Relaxed structures from a DFT study of Mg in place of Al paired with Hf in place of Al at the 180° domain wall on (21-30) in wurtzite AlN

They can include metastable forms and reference structures, such as a clean host or a free molecule. Learned potentials proposed many of the starting structures, and made any amorphous part.

The defect with the wall at one place (Al106HfMgN108), relaxed in r2SCAN+rVV10:
216
Lattice="9.9454 0 0 0 8.2116 0 -0.0002 2.931 27.5021" pbc="T T T"
N 2.641 0.239 0.386
N 7.612 0.244 0.388
Al 4.554 0.252 0.386
Al 9.526 0.253 0.393
N 0.159 1.98 0.738
Al 2.071 1.968 0.728
N 5.124 1.982 0.726
Al 7.038 1.972 0.726
N 2.637 5.528 1.406
Al 4.556 5.53 1.409
N 7.609 5.53 1.409
Al 9.527 5.532 1.414
N 0.167 7.279 1.723
Al 2.052 7.272 1.706
N 5.139 7.279 1.719
Al 7.025 7.274 1.706
N 2.652 2.59 2.4
Al 4.54 2.588 2.389
N 7.623 2.591 2.399
Al 9.513 2.588 2.393
N 0.165 4.341 2.736
Al 2.055 4.346 2.723
N 5.137 4.341 2.733
Al 7.027 4.347 2.723
N 2.646 7.867 3.407
Al 4.541 7.869 3.406
N 7.618 7.868 3.408
Al 9.514 7.869 3.408
N 0.16 1.413 3.75
Al 2.057 1.412 3.743
N 5.133 1.413 3.747
Al 7.029 1.412 3.743
N 2.647 4.931 4.422
Al 4.542 4.93 4.42
N 7.619 4.931 4.422
Al 9.515 4.93 4.421
N 0.16 6.689 4.756
Al 2.058 6.69 4.751
N 5.132 6.689 4.756
Al 7.03 6.69 4.751
N 2.646 2 5.438
Al 4.544 1.998 5.433
N 7.618 2 5.438
Al 9.516 1.999 5.434
N 0.16 3.758 5.772
Al 2.056 3.758 5.764
N 5.132 3.758 5.773
Al 7.028 3.759 5.765
N 2.646 7.274 6.448
Al 4.542 7.277 6.442
N 7.618 7.275 6.448
Al 9.515 7.277 6.44
N 0.159 0.821 6.785
Al 2.054 0.82 6.776
N 5.132 0.821 6.787
Al 7.027 0.82 6.777
N 2.65 4.348 7.46
Al 4.54 4.343 7.462
N 7.623 4.348 7.461
Al 9.513 4.342 7.46
N 0.163 6.097 7.794
Al 2.053 6.099 7.796
N 5.136 6.098 7.797
Al 7.025 6.1 7.796
N 2.654 1.41 8.472
Al 4.538 1.417 8.477
N 7.624 1.411 8.473
Al 9.51 1.416 8.472
N 0.15 3.159 8.784
Al 2.069 3.158 8.774
N 5.12 3.161 8.789
Al 7.04 3.159 8.775
N 2.639 6.702 9.468
Al 4.553 6.717 9.461
N 7.609 6.706 9.468
Al 9.524 6.718 9.455
N 0.157 8.445 9.793
Al 2.071 8.434 9.791
N 5.122 8.447 9.806
Al 7.036 8.437 9.793
Al 0.252 3.769 10.553
N 2.166 3.757 10.558
Al 5.225 3.77 10.56
N 7.138 3.76 10.557
Al 2.741 5.486 10.893
N 4.654 5.501 10.897
Al 7.711 5.489 10.891
N 9.626 5.499 10.885
Al 0.252 9.049 11.556
N 2.171 9.045 11.573
Al 5.223 9.049 11.579
N 7.14 9.047 11.57
Al 2.756 2.577 11.878
N 4.641 2.585 11.893
Al 7.726 2.578 11.875
N 9.612 2.579 11.882
Al 0.268 6.102 12.544
N 2.158 6.106 12.568
Al 5.242 6.106 12.561
N 7.132 6.108 12.567
Al 2.756 7.862 12.889
N 4.644 7.86 12.905
Al 7.724 7.866 12.884
N 9.616 7.86 12.869
Al 0.269 3.165 13.566
N 2.163 3.169 13.581
Al 5.24 3.174 13.582
N 7.136 3.17 13.576
Al 2.756 4.927 13.914
N 4.65 4.933 13.92
Al 7.723 4.925 13.912
N 9.622 4.915 13.891
Al 0.275 8.461 14.531
N 2.169 8.446 14.596
Al 5.242 8.459 14.588
N 7.131 8.46 14.578
Al 2.754 2 14.936
N 4.649 2.001 14.936
Al 7.722 2.003 14.932
N 9.629 1.993 14.935
Al 0.272 5.487 15.566
N 2.169 5.523 15.61
Al 5.24 5.506 15.615
N 7.131 5.507 15.607
N 9.578 7.241 15.804
Al 2.802 7.271 15.93
Al 7.676 7.269 15.913
N 4.688 7.28 15.95
Al 0.271 2.635 16.616
N 2.167 2.582 16.635
Al 5.24 2.595 16.629
N 7.132 2.599 16.617
N 4.645 4.347 16.971
Al 2.754 4.351 16.981
Al 7.727 4.354 16.978
N 9.63 4.369 16.95
Hf 0.211 7.877 17.649
N 7.197 7.878 17.642
N 2.263 7.862 17.65
Al 5.266 7.87 17.658
N 4.684 9.633 17.995
Al 2.798 9.657 18.014
Al 7.671 9.682 18.017
N 9.572 9.783 18.028
Al 0.268 4.894 18.687
N 2.17 4.935 18.668
Al 5.241 4.914 18.679
N 7.124 4.904 18.667
N 9.534 6.583 18.991
N 4.712 6.688 19.002
Al 2.819 6.674 19.054
Al 7.668 6.663 19.05
N 2.167 10.213 19.689
Al 5.236 10.222 19.72
N 7.116 10.223 19.705
Al 0.263 10.264 19.766
N 4.637 3.767 20.036
Al 2.745 3.766 20.053
Al 7.726 3.763 20.058
N 9.622 3.791 20.06
N 2.296 7.272 20.707
Al 5.227 7.281 20.741
N 7.133 7.278 20.734
Mg 0.255 7.264 20.793
Al 2.761 9.029 21.064
N 4.662 9.054 21.061
Al 7.725 9.052 21.074
N 9.582 9.155 21.078
N 2.159 4.341 21.738
Al 5.233 4.34 21.746
N 7.121 4.332 21.737
Al 0.252 4.346 21.784
Al 2.76 6.105 22.08
N 4.662 6.094 22.089
Al 7.723 6.09 22.109
N 9.57 6.016 22.205
Al 0.253 9.624 22.765
N 2.16 9.62 22.753
Al 5.233 9.626 22.767
N 7.122 9.623 22.77
Al 2.743 3.168 23.094
N 4.639 3.172 23.096
Al 7.728 3.168 23.099
N 9.62 3.16 23.127
Al 0.254 6.67 23.801
N 2.161 6.683 23.777
Al 5.232 6.689 23.782
N 7.118 6.69 23.793
Al 2.743 8.442 24.105
N 4.639 8.447 24.113
Al 7.723 8.443 24.111
N 9.62 8.441 24.123
Al 0.261 3.758 24.807
N 2.154 3.76 24.789
Al 5.236 3.757 24.791
N 7.126 3.763 24.789
Al 2.75 5.512 25.132
N 4.638 5.509 25.132
Al 7.727 5.515 25.138
N 9.614 5.505 25.171
Al 0.266 9.039 25.812
N 2.152 9.034 25.803
Al 5.239 9.04 25.807
N 7.125 9.037 25.808
Al 2.736 10.782 26.105
N 4.656 10.785 26.115
Al 7.711 10.785 26.108
N 9.63 10.782 26.128
Al 0.255 6.132 26.815
N 2.17 6.118 26.806
Al 5.223 6.131 26.796
N 7.135 6.121 26.807
Al 2.739 7.85 27.128
N 4.652 7.862 27.137
Al 7.712 7.851 27.131
N 9.627 7.862 27.146

The defect with the wall at one place (Al106HfMgN108), relaxed in r2SCAN+rVV10:
216
Lattice="9.9454 0 0 0 8.2116 0 -0.0002 2.931 27.5021" pbc="T T T"
N 2.647 0.24 0.364
N 7.62 0.238 0.365
Al 9.534 0.25 0.361
Al 4.561 0.251 0.367
N 0.16 1.979 0.693
Al 2.075 1.969 0.699
N 5.132 1.982 0.705
Al 7.045 1.967 0.701
N 2.646 5.528 1.378
Al 4.563 5.529 1.386
N 7.614 5.525 1.38
Al 9.534 5.53 1.364
N 0.173 7.271 1.689
Al 2.06 7.27 1.683
N 5.145 7.277 1.7
Al 7.029 7.27 1.685
N 2.654 2.589 2.375
Al 4.544 2.587 2.369
N 7.628 2.587 2.375
Al 9.518 2.583 2.351
N 0.17 4.341 2.676
Al 2.062 4.347 2.692
N 5.143 4.34 2.713
Al 7.03 4.343 2.697
N 2.649 7.863 3.384
Al 4.546 7.867 3.39
N 7.622 7.861 3.389
Al 9.517 7.857 3.374
N 0.164 1.395 3.699
Al 2.063 1.406 3.72
N 5.136 1.413 3.728
Al 7.03 1.408 3.722
Al 9.511 4.941 4.338
N 2.655 4.941 4.386
Al 4.544 4.94 4.396
N 7.617 4.926 4.405
N 0.157 6.685 4.743
Al 2.064 6.695 4.74
N 5.137 6.693 4.745
Al 7.032 6.693 4.744
N 2.655 1.988 5.415
Al 4.545 1.987 5.423
N 7.617 2.004 5.419
Al 9.514 1.968 5.374
N 0.208 3.722 5.612
Al 2.11 3.75 5.72
Al 6.984 3.752 5.739
N 5.098 3.761 5.758
N 2.654 7.292 6.425
Al 4.545 7.287 6.437
N 7.618 7.274 6.444
Al 9.514 7.327 6.424
N 0.155 0.85 6.758
Al 2.058 0.835 6.786
N 5.141 0.828 6.779
Al 7.032 0.832 6.789
N 2.588 4.359 7.45
N 7.523 4.343 7.459
Al 4.519 4.35 7.466
Hf 9.575 4.357 7.458
N 5.102 6.114 7.803
Al 6.988 6.137 7.822
Al 2.114 6.162 7.825
N 0.214 6.264 7.836
N 2.661 1.385 8.476
Al 4.545 1.394 8.487
N 7.615 1.416 8.476
Al 9.517 1.374 8.495
N 0.251 3.063 8.8
N 5.074 3.169 8.81
Al 2.117 3.143 8.858
Al 6.966 3.155 8.862
N 2.669 6.704 9.513
Al 4.549 6.703 9.528
N 7.619 6.693 9.496
Al 9.523 6.744 9.574
N 5.149 8.459 9.844
N 0.163 8.483 9.868
Al 2.059 8.455 9.866
Al 7.04 8.458 9.861
N 2.652 3.759 10.542
Al 4.558 3.762 10.549
N 7.49 3.752 10.515
Mg 9.53 3.745 10.602
Al 2.06 5.532 10.882
N 5.123 5.535 10.868
Al 7.024 5.509 10.872
N 0.204 5.636 10.886
N 2.665 9.024 11.544
N 7.626 9.033 11.546
Al 4.552 9.032 11.554
Al 9.533 9.038 11.592
Al 2.063 2.571 11.917
N 5.123 2.575 11.897
Al 7.026 2.586 11.888
N 0.215 2.496 12.013
N 2.663 6.104 12.578
Al 4.552 6.106 12.575
N 7.625 6.1 12.56
Al 9.533 6.105 12.573
N 0.166 7.852 12.935
Al 2.057 7.86 12.906
N 5.146 7.864 12.904
Al 7.042 7.86 12.902
N 2.668 3.171 13.601
Al 4.553 3.169 13.589
N 7.625 3.164 13.584
Al 9.532 3.151 13.608
N 0.166 4.921 13.93
Al 2.062 4.923 13.918
N 5.146 4.928 13.921
Al 7.042 4.923 13.912
Al 4.55 8.449 14.599
Al 9.525 8.45 14.615
N 2.66 8.455 14.597
N 7.632 8.452 14.596
Al 2.058 1.996 14.945
N 5.148 1.99 14.939
Al 7.036 1.993 14.939
N 0.172 1.986 14.978
N 2.661 5.517 15.615
Al 4.546 5.521 15.615
N 7.633 5.515 15.61
Al 9.52 5.52 15.619
N 0.156 7.262 15.935
Al 2.075 7.265 15.915
N 5.13 7.266 15.922
Al 7.049 7.263 15.913
N 2.65 2.602 16.614
Al 4.562 2.612 16.603
N 7.615 2.598 16.614
Al 9.531 2.613 16.622
Al 2.074 4.331 16.938
N 5.133 4.343 16.944
Al 7.046 4.33 16.935
N 0.159 4.343 16.953
Al 0.26 7.877 17.702
N 2.174 7.867 17.698
Al 5.231 7.875 17.695
N 7.145 7.863 17.695
Al 2.748 9.596 18.035
N 4.662 9.605 18.036
Al 7.714 9.592 18.037
N 9.627 9.603 18.047
Al 0.259 4.944 18.723
N 2.177 4.942 18.718
Al 5.23 4.942 18.718
N 7.149 4.94 18.716
Al 2.761 6.686 19.016
N 4.647 6.69 19.028
Al 7.734 6.684 19.015
N 9.619 6.69 19.032
Al 0.273 10.211 19.702
N 2.163 10.215 19.709
Al 5.246 10.211 19.698
N 7.134 10.214 19.709
Al 2.759 3.758 20.033
N 4.649 3.752 20.043
Al 7.731 3.757 20.032
N 9.621 3.753 20.045
Al 0.272 7.281 20.718
N 2.168 7.28 20.717
Al 5.245 7.28 20.715
N 7.14 7.279 20.716
Al 2.757 9.036 21.053
N 4.653 9.037 21.056
Al 7.729 9.035 21.053
N 9.626 9.037 21.059
Al 0.271 4.342 21.73
N 2.167 4.343 21.732
Al 5.244 4.342 21.729
N 7.139 4.343 21.731
Al 2.756 6.102 22.06
N 4.654 6.101 22.065
Al 7.728 6.102 22.06
N 9.626 6.1 22.066
Al 0.27 9.622 22.743
N 2.167 9.624 22.748
Al 5.242 9.622 22.743
N 7.139 9.623 22.747
Al 2.758 3.171 23.074
N 4.653 3.17 23.082
Al 7.73 3.17 23.074
N 9.626 3.169 23.082
Al 0.271 6.688 23.75
N 2.168 6.687 23.757
Al 5.244 6.688 23.751
N 7.14 6.686 23.757
Al 2.759 8.444 24.086
N 4.654 8.445 24.096
Al 7.731 8.443 24.086
N 9.627 8.444 24.094
Al 0.273 3.754 24.77
N 2.163 3.76 24.77
Al 5.245 3.754 24.771
N 7.136 3.759 24.769
Al 2.761 5.512 25.106
N 4.65 5.51 25.106
Al 7.733 5.511 25.105
N 9.623 5.509 25.103
Al 0.276 9.04 25.782
N 2.162 9.034 25.783
Al 5.248 9.04 25.786
N 7.132 9.034 25.782
Al 2.746 10.782 26.084
N 4.665 10.784 26.098
Al 7.716 10.781 26.084
N 9.636 10.783 26.094
Al 0.262 6.129 26.765
N 2.176 6.118 26.777
Al 5.233 6.128 26.771
N 7.147 6.114 26.778
Al 2.75 7.848 27.103
Al 7.714 7.845 27.101
N 4.664 7.859 27.116
N 9.628 7.857 27.102

The defect with the wall at one place (Al106HfMgN108), relaxed in r2SCAN+rVV10:
216
Lattice="9.9454 0 0 0 8.2116 0 -0.0002 2.931 27.5021" pbc="T T T"
N 2.644 0.241 0.376
N 7.616 0.242 0.376
Al 4.557 0.252 0.375
Al 9.529 0.252 0.376
N 0.157 1.982 0.714
Al 2.071 1.97 0.712
N 5.128 1.982 0.714
Al 7.042 1.97 0.712
N 2.64 5.527 1.395
Al 4.559 5.529 1.398
N 7.612 5.528 1.395
Al 9.531 5.529 1.397
N 0.17 7.277 1.704
Al 2.055 7.271 1.693
N 5.142 7.278 1.706
Al 7.027 7.272 1.692
N 2.653 2.589 2.386
Al 4.543 2.587 2.376
N 7.626 2.59 2.385
Al 9.515 2.587 2.374
N 0.168 4.339 2.719
Al 2.058 4.344 2.71
N 5.14 4.339 2.722
Al 7.03 4.345 2.71
N 2.649 7.866 3.394
Al 4.544 7.868 3.393
N 7.621 7.867 3.392
Al 9.517 7.868 3.388
N 0.162 1.412 3.733
Al 2.059 1.411 3.731
N 5.135 1.413 3.735
Al 7.032 1.412 3.73
N 2.649 4.929 4.409
Al 4.545 4.929 4.407
N 7.621 4.93 4.409
Al 9.517 4.928 4.403
N 0.164 6.686 4.732
Al 2.061 6.688 4.736
N 5.134 6.688 4.742
Al 7.031 6.69 4.733
N 2.648 1.997 5.428
Al 4.546 1.998 5.423
N 7.621 1.999 5.425
Al 9.519 1.997 5.419
N 0.162 3.756 5.755
Al 2.057 3.757 5.752
N 5.136 3.757 5.761
Al 7.031 3.758 5.753
N 2.647 7.272 6.435
Al 4.542 7.278 6.426
N 7.62 7.276 6.427
Al 9.517 7.275 6.409
N 0.16 0.815 6.771
Al 2.056 0.816 6.767
N 5.133 0.821 6.778
Al 7.029 0.82 6.765
N 2.653 4.346 7.447
Al 4.542 4.342 7.45
Al 9.518 4.338 7.444
N 7.625 4.349 7.451
N 0.167 6.1 7.758
Al 2.06 6.099 7.788
N 5.133 6.099 7.779
Al 7.017 6.103 7.769
N 2.653 1.398 8.467
Al 4.537 1.415 8.47
N 7.628 1.413 8.461
Al 9.514 1.407 8.461
N 0.167 3.142 8.752
Al 2.085 3.151 8.761
N 5.116 3.162 8.78
Al 7.037 3.158 8.765
Al 4.573 6.725 9.45
N 7.584 6.725 9.438
Al 9.49 6.736 9.386
N 2.654 6.694 9.464
N 0.155 8.438 9.806
Al 2.078 8.425 9.8
N 5.119 8.457 9.806
Al 7.029 8.456 9.794
Al 0.256 3.736 10.513
N 7.134 3.749 10.548
N 2.174 3.758 10.548
Al 5.229 3.757 10.561
N 9.582 5.459 10.741
Al 7.656 5.491 10.848
Al 2.802 5.471 10.878
N 4.705 5.509 10.885
N 2.172 9.04 11.58
Al 0.255 9.098 11.57
Al 5.224 9.059 11.586
N 7.136 9.064 11.565
Al 2.754 2.582 11.895
N 4.634 2.59 11.895
Al 7.728 2.592 11.894
N 9.619 2.61 11.874
Hf 0.211 6.122 12.56
N 2.259 6.103 12.569
Al 5.268 6.114 12.576
N 7.19 6.126 12.561
Al 2.795 7.896 12.931
N 4.674 7.871 12.919
Al 7.67 7.926 12.936
N 9.564 8.023 12.953
Al 0.268 3.139 13.612
N 7.122 3.149 13.588
N 2.168 3.175 13.586
Al 5.24 3.159 13.605
N 9.535 4.829 13.907
N 4.708 4.932 13.921
Al 2.815 4.913 13.976
Al 7.668 4.906 13.969
N 2.164 8.452 14.609
Al 5.233 8.463 14.645
N 7.112 8.465 14.626
Al 0.261 8.505 14.691
Al 2.741 2.006 14.973
N 4.634 2.007 14.957
Al 7.722 2.005 14.978
N 9.619 2.033 14.98
N 2.293 5.512 15.628
Mg 0.252 5.506 15.712
Al 5.223 5.522 15.661
N 7.13 5.52 15.653
Al 2.757 7.269 15.985
N 4.658 7.295 15.982
Al 7.721 7.293 15.995
N 9.577 7.396 16
Al 0.248 2.587 16.705
N 2.156 2.581 16.66
Al 5.23 2.581 16.668
N 7.117 2.572 16.658
Al 2.756 4.346 17.001
N 4.659 4.335 17.01
Al 7.719 4.332 17.029
N 9.566 4.258 17.125
Al 0.251 7.865 17.685
N 2.157 7.86 17.673
Al 5.23 7.866 17.687
N 7.118 7.864 17.69
Al 2.738 9.62 18.019
N 4.636 9.623 18.018
Al 7.723 9.619 18.023
N 9.616 9.611 18.049
Al 0.25 4.911 18.721
N 2.157 4.927 18.698
Al 5.228 4.93 18.703
N 7.114 4.934 18.713
Al 2.738 6.687 19.029
N 4.635 6.69 19.033
Al 7.718 6.687 19.035
N 9.615 6.683 19.042
Al 0.255 10.211 19.725
N 2.155 10.208 19.714
Al 5.23 10.21 19.709
N 7.126 10.211 19.713
Al 2.743 3.756 20.049
N 4.638 3.754 20.054
Al 7.721 3.758 20.053
N 9.614 3.751 20.091
Al 0.257 7.275 20.727
N 2.155 7.277 20.727
Al 5.231 7.276 20.721
N 7.127 7.278 20.729
Al 2.745 9.035 21.061
N 4.642 9.035 21.064
Al 7.718 9.036 21.062
N 9.614 9.032 21.076
N 2.159 4.345 21.746
Al 5.231 4.343 21.739
N 7.127 4.345 21.747
Al 0.261 4.343 21.757
Al 2.747 6.103 22.074
N 4.643 6.102 22.077
Al 7.719 6.102 22.076
N 9.616 6.103 22.086
Al 0.259 9.622 22.759
N 2.159 9.623 22.758
Al 5.233 9.622 22.753
N 7.13 9.624 22.759
Al 2.75 3.17 23.087
N 4.645 3.169 23.094
Al 7.722 3.171 23.088
N 9.617 3.168 23.106
Al 0.263 6.691 23.767
N 2.16 6.688 23.77
Al 5.235 6.689 23.763
N 7.132 6.688 23.771
Al 2.751 8.445 24.099
N 4.647 8.446 24.108
Al 7.724 8.445 24.099
N 9.619 8.446 24.113
Al 0.266 3.755 24.789
N 2.157 3.761 24.783
Al 5.239 3.755 24.782
N 7.128 3.761 24.783
Al 2.755 5.513 25.119
N 4.644 5.511 25.118
Al 7.727 5.513 25.119
N 9.617 5.511 25.122
Al 0.27 9.04 25.802
N 2.156 9.035 25.797
Al 5.243 9.04 25.798
N 7.128 9.035 25.797
Al 2.74 10.782 26.096
N 4.659 10.784 26.108
Al 7.712 10.783 26.096
N 9.632 10.784 26.111
Al 0.256 6.131 26.784
N 2.171 6.118 26.791
Al 5.229 6.13 26.782
N 7.143 6.118 26.791
Al 2.743 7.848 27.118
Al 7.715 7.849 27.117
N 4.657 7.86 27.127
N 9.629 7.859 27.128

The defect with the wall at one place (Al106HfMgN108), relaxed in r2SCAN+rVV10:
216
Lattice="9.9454 0 0 0 8.2116 0 -0.0002 2.931 27.5021" pbc="T T T"
N 2.646 0.241 0.375
N 7.617 0.242 0.376
Al 4.559 0.252 0.376
Al 9.531 0.252 0.375
N 0.159 1.981 0.712
Al 2.073 1.97 0.711
N 5.131 1.982 0.713
Al 7.045 1.97 0.711
N 2.643 5.527 1.395
Al 4.562 5.529 1.398
N 7.615 5.528 1.395
Al 9.534 5.529 1.396
N 0.174 7.277 1.702
Al 2.059 7.271 1.692
N 5.145 7.277 1.707
Al 7.03 7.271 1.693
N 2.657 2.59 2.384
Al 4.546 2.587 2.375
N 7.629 2.59 2.384
Al 9.519 2.587 2.372
N 0.172 4.338 2.717
Al 2.062 4.344 2.71
N 5.144 4.339 2.723
Al 7.034 4.345 2.71
N 2.654 7.866 3.392
Al 4.549 7.867 3.394
N 7.625 7.866 3.392
Al 9.521 7.868 3.385
N 0.167 1.411 3.728
Al 2.064 1.41 3.727
N 5.14 1.413 3.733
Al 7.036 1.411 3.728
N 2.655 4.929 4.409
Al 4.55 4.929 4.409
N 7.627 4.929 4.409
Al 9.523 4.928 4.4
N 0.169 6.687 4.728
Al 2.068 6.689 4.734
N 5.14 6.688 4.745
Al 7.037 6.689 4.735
N 2.655 1.998 5.422
Al 4.552 1.997 5.42
N 7.627 1.998 5.422
Al 9.524 1.996 5.412
N 0.17 3.752 5.75
Al 2.066 3.755 5.753
N 5.141 3.755 5.763
Al 7.038 3.756 5.755
N 2.658 7.277 6.431
Al 4.555 7.276 6.434
N 7.626 7.277 6.431
Al 9.524 7.276 6.406
N 0.169 0.817 6.763
Al 2.066 0.821 6.764
N 5.141 0.825 6.776
Al 7.036 0.824 6.766
Al 4.552 4.342 7.45
Al 9.527 4.339 7.43
N 2.655 4.339 7.45
N 7.63 4.341 7.45
N 0.173 6.102 7.746
Al 2.07 6.099 7.768
N 5.141 6.1 7.792
Al 7.034 6.099 7.773
N 2.66 1.408 8.461
Al 4.55 1.409 8.468
N 7.632 1.413 8.462
Al 9.522 1.397 8.45
N 0.177 3.143 8.77
Al 2.068 3.159 8.797
N 5.144 3.166 8.807
Al 7.031 3.166 8.799
Al 9.515 6.71 9.408
N 2.674 6.691 9.467
Al 4.56 6.698 9.487
N 7.635 6.697 9.468
N 0.163 8.436 9.794
Al 2.088 8.437 9.788
N 5.127 8.444 9.799
Al 7.045 8.447 9.79
Al 9.522 3.746 10.421
N 2.658 3.76 10.47
Al 4.575 3.78 10.485
N 7.617 3.776 10.468
N 0.186 5.475 10.658
Al 2.119 5.49 10.77
N 5.149 5.522 10.83
Al 7.055 5.509 10.797
N 2.176 9.037 11.57
Al 0.265 9.106 11.559
Al 5.224 9.058 11.578
N 7.132 9.063 11.561
Al 2.747 2.562 11.925
N 4.654 2.572 11.917
Al 7.716 2.577 11.925
N 9.638 2.603 11.891
Hf 0.103 6.12 12.586
N 2.189 6.104 12.573
Al 5.263 6.122 12.612
N 7.251 6.13 12.584
Al 2.771 7.876 12.921
N 4.66 7.865 12.915
Al 7.673 7.942 12.941
N 9.561 8.052 12.953
Al 0.266 3.129 13.612
N 2.16 3.176 13.589
Al 5.232 3.16 13.601
N 7.109 3.151 13.595
N 9.521 4.799 13.939
N 4.688 4.933 13.918
Al 2.787 4.924 13.956
Al 7.664 4.896 13.99
N 2.161 8.454 14.606
Al 5.219 8.467 14.644
N 7.099 8.469 14.628
Al 0.259 8.508 14.693
Al 2.736 2.006 14.976
N 4.627 2.011 14.96
Al 7.717 2.004 14.986
N 9.612 2.03 14.988
N 2.29 5.511 15.625
Mg 0.252 5.501 15.723
Al 5.206 5.522 15.665
N 7.113 5.519 15.661
Al 2.749 7.27 15.982
N 4.65 7.296 15.982
Al 7.711 7.293 15.995
N 9.569 7.392 15.996
Al 0.241 2.588 16.709
N 2.149 2.581 16.661
Al 5.222 2.581 16.671
N 7.11 2.574 16.663
Al 2.749 4.346 17
N 4.651 4.335 17.013
Al 7.711 4.333 17.035
N 9.558 4.256 17.133
Al 0.243 7.864 17.683
N 2.149 7.86 17.672
Al 5.224 7.867 17.687
N 7.112 7.864 17.691
Al 2.732 9.619 18.02
N 4.629 9.623 18.02
Al 7.717 9.619 18.025
N 9.609 9.609 18.051
Al 0.244 4.911 18.726
N 2.151 4.927 18.698
Al 5.221 4.93 18.706
N 7.107 4.934 18.718
Al 2.731 6.687 19.029
N 4.629 6.69 19.033
Al 7.712 6.688 19.036
N 9.609 6.683 19.043
Al 0.249 10.21 19.726
N 2.149 10.208 19.715
Al 5.224 10.21 19.711
N 7.121 10.211 19.715
Al 2.737 3.756 20.049
N 9.609 3.75 20.094
N 4.633 3.754 20.055
Al 7.716 3.758 20.056
Al 0.253 7.275 20.727
N 2.151 7.277 20.726
Al 5.226 7.276 20.722
N 7.123 7.278 20.731
Al 2.741 9.034 21.061
N 4.638 9.035 21.065
Al 7.714 9.036 21.064
N 9.61 9.031 21.077
N 2.155 4.345 21.746
Al 5.228 4.343 21.74
N 7.123 4.345 21.749
Al 0.258 4.343 21.758
Al 2.743 6.103 22.074
N 4.64 6.102 22.078
Al 7.716 6.102 22.076
N 9.613 6.103 22.086
Al 0.257 9.622 22.76
N 2.156 9.623 22.759
Al 5.23 9.622 22.753
N 7.128 9.624 22.76
Al 2.748 3.17 23.087
N 4.642 3.169 23.095
Al 7.72 3.171 23.089
N 9.615 3.168 23.107
Al 0.261 6.691 23.767
N 2.158 6.688 23.77
Al 5.234 6.689 23.763
N 7.13 6.688 23.772
Al 2.75 8.444 24.099
N 4.645 8.446 24.109
Al 7.722 8.444 24.1
N 9.618 8.446 24.114
Al 0.266 3.755 24.789
N 2.156 3.761 24.783
Al 5.238 3.755 24.782
N 7.127 3.761 24.784
Al 2.754 5.513 25.118
N 4.643 5.51 25.118
Al 7.726 5.513 25.119
N 9.616 5.51 25.121
Al 0.27 9.04 25.801
N 2.156 9.035 25.797
Al 5.243 9.04 25.799
N 7.128 9.035 25.797
Al 2.741 10.783 26.096
N 4.66 10.784 26.108
Al 7.712 10.783 26.097
N 9.632 10.783 26.111
Al 0.258 6.131 26.783
N 2.172 6.119 26.79
Al 5.229 6.13 26.782
N 7.143 6.119 26.79
Al 2.744 7.849 27.117
Al 7.716 7.849 27.117
N 4.658 7.859 27.128
N 9.63 7.859 27.128
